Relaxed structures: amorphous As27Sb10Ge6Te46.7Se10.3

A learned potential made each cell by melting and quenching, and set its density. DFT then relaxed only the atoms.

A cell of the glass (As22Ge5Sb8Se8Te38), relaxed in r2SCAN-D3:
81
Lattice="13.8385 0 0 0 13.8385 0 0 0 13.8385" pbc="T T T"
Te 10.126 5.426 0.11
Te 7.255 5.596 0.165
Te 7.185 8.492 0.275
As 13.728 4.792 0.502
Te 0.268 8.102 0.556
Ge 0.304 10.737 0.633
Se 12.91 2.533 0.727
Te 3.774 5.526 0.82
Te 8.552 13.791 0.759
Se 11.923 11.55 0.906
Te 4.567 9.328 1.049
Sb 10.373 2.781 1.249
Te 1.849 0.183 1.779
Te 5.271 2.668 1.857
Te 1.64 11.11 2.855
Te 5.398 12.179 3.021
Ge 4.244 0.556 3.063
Te 11.579 0.43 3.416
Te 0.967 8.231 3.52
Te 11.172 8.288 3.472
Sb 11.834 11.139 3.512
Te 9.019 11.577 3.584
Te 10.642 4.173 3.655
As 8.612 8.969 3.833
Ge 0.365 0.821 3.883
As 5.703 6.969 4.122
Te 3.643 5.298 4.339
Te 0.592 3.165 4.945
Se 4.879 9.079 4.852
As 8.115 1.835 4.967
As 4.486 1.844 5.202
As 10.612 2.05 5.318
Se 7.591 4.202 5.482
Se 1.439 13.488 5.725
Te 11.83 5.802 6.225
As 2.324 1.795 6.428
Te 1.309 7.983 6.429
As 11.534 8.436 6.43
As 5.704 7.571 6.533
Te 8.931 8.811 6.492
Te 5.326 13.627 6.594
Se 12.763 11.324 6.901
Sb 3.65 5.855 7.046
Te 9.362 12.928 7.142
As 7.593 1.077 7.295
Sb 9.291 5.688 7.581
Te 6.195 4.12 7.669
As 2.632 9.907 7.703
As 12.726 13.678 7.683
Te 0.239 5.075 8.137
Te 10.026 3.061 8.42
Ge 0.57 11.005 8.61
As 12.898 2.906 8.954
As 0.954 13.43 9.115
Te 5.109 11.519 9.152
Te 11.011 7.451 9.259
Te 10.852 13.416 9.505
Te 1.828 3.149 9.741
Te 2.679 8.502 9.936
As 8.296 10.143 10.079
Sb 4.662 0.339 10.286
Te 5.316 7.71 10.283
Te 7.526 0.409 10.606
Te 13.347 9.767 10.652
As 8.999 7.932 10.923
Te 9.923 4.057 11.143
As 6.069 10.108 11.157
As 12.421 3.224 11.354
Se 4.676 3.135 11.512
As 1.869 5.068 11.521
Te 0.001 13.747 11.532
As 13.28 5.453 11.928
Sb 1.4 11.38 12.106
Sb 9.531 11.403 12.128
As 7.759 1.74 12.83
Te 10.361 8.795 13.036
Te 4.228 13.286 13.005
Sb 2.95 7.763 13.187
Ge 5.366 1.778 13.278
As 2.129 3.781 13.58
Se 7.424 11.694 13.649

A cell of the glass (As22Ge5Sb8Se8Te38), relaxed in r2SCAN-D3:
81
Lattice="13.8385 0 0 0 13.8385 0 0 0 13.8385" pbc="T T T"
Te 7.264 8.569 0.008
Te 2.419 9.232 0.069
Sb 8.9 12.692 0.423
Te 0.425 2.196 0.907
As 7.46 4.922 0.948
As 10.686 6.116 0.856
As 9.034 2.928 0.975
Te 0.871 11.29 1.031
As 4.265 6.391 1.204
Te 12.667 7.73 1.447
Se 11.224 13.559 1.397
Te 11.29 3.851 1.965
As 0.766 5.979 2.077
As 5.964 1.63 2.291
As 8.668 6.553 2.348
As 2.507 7.795 2.303
As 5.809 11.459 2.425
As 3.478 12.163 2.745
Te 3.578 4.383 2.768
Te 3.521 0.96 2.905
Te 7.743 13.336 3.129
Te 10.398 9.552 3.474
Sb 11.207 12.951 3.929
Te 0.208 13.28 3.864
Te 8.619 4.764 4.295
Te 6.129 8.315 4.259
As 0.351 9.36 4.348
Ge 0.233 5.89 4.531
Te 10.572 1.742 4.824
Se 0.438 3.49 4.948
As 11.727 6.58 4.93
Ge 8.31 9.507 5.102
Te 3.421 11.566 5.285
Te 4.314 4.888 5.371
As 11.981 8.963 5.511
As 0.828 11.449 5.642
Te 7.506 11.923 5.71
Te 1.69 7.674 5.86
Sb 6.945 6.28 6.002
Te 6.194 1.048 6.872
Se 11.654 5.545 7.084
Te 9.055 8.169 7.124
Ge 10.69 0.921 7.249
Ge 0.35 2.866 7.264
Te 1.648 0.606 7.524
Se 11.606 12.581 7.482
As 4.103 9.522 7.742
Sb 5.572 3.499 8.121
Ge 8.414 1.255 8.245
Te 6.241 10.851 8.369
Se 12.149 2.385 8.561
Te 8.359 3.858 8.644
Sb 13.477 6.574 8.606
Te 1.659 4.629 8.651
As 4.44 7.214 8.734
Te 0.421 10.445 9.038
Sb 13.488 13.382 9.234
As 6.684 7.38 9.807
As 3 10.219 9.893
Te 8.186 13.46 10.275
Te 4.388 13.635 10.322
As 11.754 5.448 10.401
Se 2.937 7.889 10.524
Te 5.018 2.464 10.759
Te 10.953 7.875 11.043
Te 6.575 9.726 11.012
As 1.46 2.25 11.144
Te 10.419 0.773 11.424
Se 5.956 5.952 11.62
Sb 13.492 8.985 11.559
Te 2.017 13.558 11.806
Te 9.315 3.202 12.225
Se 13.204 4.948 12.277
As 13.132 2.51 12.409
As 8.073 6.243 12.735
Te 12.56 11.279 12.861
Te 2.6 5.538 13.128
Sb 2.86 2.717 13.372
Te 6.145 0.979 13.696
Te 9.801 9.976 13.673
Te 5.625 11.97 13.74

A cell of the glass (As22Ge5Sb8Se9Te38), relaxed in r2SCAN-D3:
82
Lattice="13.8946 0 0 0 13.8946 0 0 0 13.8946" pbc="T T T"
Te 5.266 2.21 0.161
As 12.205 7.073 0.209
Te 1.306 1.065 0.499
As 13.794 12.713 0.608
As 9.254 11.829 0.856
Se 12.305 3.785 1.219
Sb 1.076 4.612 1.346
Te 8.807 8.317 1.424
Te 0.481 7.379 1.636
As 7.428 13.285 1.775
Sb 9.693 5.608 1.885
Te 4.38 7.815 1.91
Te 5.695 11.287 2.023
Te 1.399 11.155 2.132
Te 3.853 5.202 2.584
Te 4.61 1.843 2.813
Te 9.38 2.106 2.845
Se 7.297 5.153 2.931
Ge 6.925 7.489 2.969
Sb 1.976 0.69 3.163
As 11.883 9.614 3.305
Te 10.089 11.56 3.336
Se 1.018 2.898 4.17
Te 3.325 9.115 4.221
As 13.815 10.832 4.296
As 7.413 2.192 4.638
Te 12.754 13.176 4.738
Sb 5.593 10.827 4.807
Te 11.124 2.632 4.978
Te 10.172 6.613 5.053
Te 12.726 5.418 5.221
Te 7.334 8.62 5.324
Te 7.922 13.539 5.376
As 11.332 8.913 5.67
Ge 4.655 6.942 6.071
As 13.529 7.799 6.133
As 8.812 3.467 6.231
Te 4.261 1.642 6.427
Ge 0.729 13.651 6.539
Te 2.464 11.676 6.647
Sb 1.521 2.325 6.67
Se 6.475 5.164 6.725
Te 2.546 5.365 7.056
Sb 6.137 12.852 7.532
Ge 4.685 3.959 7.588
Sb 9.581 1.285 7.728
Te 4.146 8.765 8.145
As 13.204 6.997 8.465
Te 7.439 10.69 8.58
As 13.741 12.953 8.742
Te 12.926 2.949 8.901
Te 10.595 7.016 8.964
As 10.81 9.696 9.111
Se 7.345 0.767 9.178
As 2.003 11.873 9.217
Te 13.41 9.459 9.366
Te 10.301 3.33 9.608
Se 10.655 12.985 9.551
Se 7.137 7.226 9.736
As 3.039 7.092 9.812
As 3.596 13.684 9.944
Te 5.28 3.532 10.119
As 13.589 0.877 10.397
Te 2.163 1.889 10.406
As 8.529 12.766 10.411
Ge 5.228 6.088 10.618
As 4.702 10.361 11.149
Te 9.977 9.952 11.694
Te 2.881 8.655 11.938
As 12.869 5.883 12.001
Sb 7.691 7.636 12.304
Te 8.734 1.042 12.4
Te 1.363 4.981 12.419
Te 0.918 11.457 12.373
Te 3.518 12.581 12.4
Se 6.455 10.098 12.734
As 11.733 3.804 12.81
Te 9.26 4.834 12.997
Se 5.638 6.052 12.968
Te 12.155 9.627 13.317
As 6.519 13.858 13.421
Te 10.831 13.784 13.848

A cell of the glass (As22Ge5Sb8Se8Te38), relaxed in r2SCAN-D3:
81
Lattice="13.8385 0 0 0 13.8385 0 0 0 13.8385" pbc="T T T"
Se 3.841 12.646 0.009
Te 11.64 1.998 0.642
Te 6.161 9.259 0.794
As 10.746 5.976 0.881
Ge 2.25 9.669 0.872
As 4.244 3.59 1.114
Ge 1.836 13.449 1.181
Te 0.273 11.269 1.404
Sb 8.31 3.063 1.75
Te 1.569 7.295 1.738
Te 7.988 11.218 1.93
Te 1.757 3.412 2.12
Te 11.263 8.242 2.198
As 4.891 12.457 2.172
Te 5.776 1.916 2.409
Te 12.057 4.231 2.424
As 4.22 10.023 2.351
Te 8.024 5.711 2.737
Sb 10.9 12.597 3.002
Te 12.687 0.788 3.456
Te 2.954 13.541 3.593
Te 4.115 5.864 3.885
As 12.175 6.678 4.06
Ge 9.124 13.786 4.69
Sb 3.982 8.555 4.799
Te 9.459 2.563 4.95
Ge 6.547 5.375 4.856
Se 6.574 8.981 4.877
Se 6.773 13.237 4.874
Te 13.738 8.587 5.094
As 11.311 11.103 5.333
As 2.464 2.992 5.547
As 0.494 4.469 5.641
Te 10.235 6.784 5.821
Te 13.812 11.833 5.853
Te 7.034 3.177 6.197
As 7.056 7.231 6.465
Se 9.98 12.638 6.649
Sb 6.971 11.807 7.036
As 1.79 1.135 7.052
Te 12.779 2.977 7.084
Te 4.055 11.574 7.073
Sb 11.874 8.612 7.266
As 3.983 3.627 7.398
Te 4.507 7.088 7.391
Sb 1.297 6.178 7.549
Se 4.079 1.211 7.862
As 0.362 12.449 8.399
Te 7.438 0.182 8.765
Te 4.292 9.478 8.839
As 0.763 2.43 8.872
Te 12.803 6.51 9.021
Te 11.954 13.749 9.029
As 2.331 4.296 9.133
Se 0.292 10.212 9.334
Te 10.057 10.554 9.605
Te 8.812 5.062 9.654
Te 6.102 4.994 10.089
Sb 7.638 8.847 10.248
Ge 8.414 12.341 10.488
As 5.33 7.25 11.1
Te 1.637 13.213 11.245
As 13.122 0.655 11.256
Se 6.618 10.967 11.3
Te 1.731 7.546 11.498
Te 11.499 8.187 11.641
As 0.604 10.85 11.715
As 11.341 2.955 11.918
Te 13.422 4.539 11.916
As 9.524 4.699 12.205
Te 9.324 0.171 12.318
As 2.847 9.805 12.285
Te 3.702 2.508 12.61
Te 8.865 7.866 12.756
Te 11.765 12.814 12.893
Se 7.65 3.445 13.002
As 12.723 6.635 13.415
As 2.501 5.989 13.469
Te 5.102 6.537 13.581
Sb 1.079 1.974 13.664
Te 9.655 10.449 13.717

A cell of the glass (As22Ge5Sb8Se8Te38), relaxed in r2SCAN-D3:
81
Lattice="13.8385 0 0 0 13.8385 0 0 0 13.8385" pbc="T T T"
Te 8.108 11.464 0.161
As 12.782 5.912 0.724
As 3.181 6.365 0.844
Te 8.957 1.458 0.929
Te 6.688 4.56 0.856
Te 13.012 3.322 1.071
Sb 5.314 12.422 1.088
As 3.247 3.896 1.315
Te 0.747 9.229 1.331
Te 10.952 9.028 1.47
As 10.631 13.316 1.539
Te 4.697 9.653 1.64
Ge 8.435 8.376 2.071
As 7.004 1.617 2.74
Se 3.182 13.313 2.761
Te 1.232 3.376 2.913
Te 13.757 11.345 2.879
Te 8.607 5.888 3.055
Sb 11.816 6.546 3.171
As 6.85 13.007 3.242
As 10.547 2.879 3.353
Te 11.929 0.643 3.539
As 11.222 10.715 3.508
Te 0.718 7.477 3.789
Te 7.913 9.965 4.079
Te 4.963 7.117 4.35
Te 4.312 3.036 4.549
As 4.672 13.016 4.518
Te 8.431 2.315 4.852
Te 11.866 4.195 5.334
As 11.211 8.938 5.288
Te 4.322 10.554 5.438
As 8.919 6.685 5.577
As 6.987 8.196 5.737
As 13.526 8.561 6
As 0.661 10.876 6.118
Ge 4.286 0.993 6.201
Te 13.684 2.188 6.25
Se 12.503 12.224 6.315
Sb 4.573 5.217 6.422
Te 1.817 5.949 6.821
Se 7.666 5.192 6.941
Ge 10.934 10.593 7.12
Te 8.562 11.614 7.397
Se 6.292 1.004 7.477
Te 2.332 0.144 7.605
As 1.731 3.686 8.04
Te 9.915 2.3 8.329
Sb 3.894 11.02 8.32
Te 1.122 10.226 8.611
Ge 12.497 2.095 8.685
Sb 8.372 7.31 8.704
Se 10.849 6.38 8.906
Te 4.885 8.338 8.94
Te 4.129 3.931 9.474
Te 11.765 9.813 9.492
Sb 5.06 0.905 9.786
Ge 9.868 4.441 9.828
Te 12.743 13.619 9.789
Te 13.69 4.104 9.881
As 8.744 12.051 10.016
Te 6.157 12 10.503
Te 7.595 5.397 10.647
Te 9.306 9.57 10.816
Te 1.275 0.424 11.081
Te 7.428 1.747 11.123
Se 1.735 7.386 11.125
As 3.926 8.365 11.396
Te 3.334 10.999 11.745
Te 11.027 3.499 11.966
As 4.493 3.925 12.105
Te 0.615 10.75 12.562
As 2.287 3.354 12.912
As 1.526 5.826 12.965
Se 3.75 0.8 13.077
As 5.195 6.065 13.238
Se 11.722 13.646 13.178
As 5.826 2.039 13.25
Te 10.438 5.818 13.354
Sb 0.421 13.436 13.643
Sb 6.861 8.986 13.804

A cell of the glass (As22Ge5Sb8Se9Te38), relaxed in r2SCAN-D3:
82
Lattice="13.8946 0 0 0 13.8946 0 0 0 13.8946" pbc="T T T"
Se 8.073 3.904 0.158
Se 12.025 4.373 0.153
As 2.6 7.223 0.215
Te 13.678 8.338 0.469
As 8.822 1.663 0.683
Ge 11.061 8.792 0.793
Te 6.382 0.656 0.961
Sb 5.612 3.824 1.025
Te 3.813 10.928 1.043
Se 0.883 13.324 0.98
Se 6.463 6.558 1.37
Ge 13.377 5.905 1.491
Sb 12.74 0.961 1.695
Te 1.969 5.197 1.697
As 2.921 8.7 2.127
Te 9.38 11.771 2.717
Te 12.141 11.701 2.83
As 9.723 5.917 2.938
Ge 5.054 7.788 3.049
Te 9.704 8.548 3.057
Te 9.46 1.975 3.217
Ge 1.518 13.561 3.273
Se 3.768 0.479 3.357
Te 12.335 5.382 3.873
As 3.235 2.715 3.984
Te 5.776 3.473 4.04
Se 13.888 1.299 4.082
As 1.419 11.295 4.295
Te 7.558 0.047 4.428
Te 5.689 11.684 4.394
Te 6.743 9.163 4.638
Te 12.772 8.776 4.947
Te 8.173 5.77 4.95
Te 4.196 6.324 5.101
As 13.038 11.383 5.34
As 2.847 8.604 5.398
As 0.706 5.536 5.457
Te 9.523 10.505 6.29
Te 2.86 12.106 6.367
Te 2.577 2.379 6.523
As 0.794 7.776 6.471
Te 11.662 3.275 6.983
Se 9.986 0.454 7.217
Te 9.59 7.16 7.268
As 3.662 9.821 7.416
As 13.256 5.34 7.526
Sb 8.052 12.547 7.463
Te 4.809 1.217 7.751
Te 7.201 3.716 7.769
Ge 9.599 4.678 8.104
Te 3.141 5.593 8.359
Te 13.623 13.872 8.59
Sb 11.262 10.587 8.898
As 1.01 4.188 9.042
Te 1.759 9.638 9.24
As 11.089 0.244 9.3
As 12.064 2.545 9.66
Te 11.104 7.888 9.716
Te 5.857 8.143 9.655
Te 3.535 13.557 9.655
Te 8.774 11.382 10.037
As 4.293 3.226 10.634
Sb 6.965 3.541 10.614
Te 10.31 4.33 10.602
Te 7.713 0.83 10.687
Sb 2.74 7.161 10.681
Te 0.35 5.662 11.111
Sb 5.621 10.67 11.08
As 7.415 6.868 11.315
Sb 0.277 13.257 11.304
Te 12.845 10.781 11.518
As 9.111 8.669 11.703
As 3.878 1.103 11.859
Te 2.938 10.584 12.319
As 5.965 13.765 12.339
Te 12.16 1.193 12.368
Se 4.17 4.851 12.406
As 5.724 7.507 13.08
Se 9.96 7.124 13.322
Te 7.016 9.887 13.404
As 13.798 2.749 13.793
Te 10.479 11.292 13.878
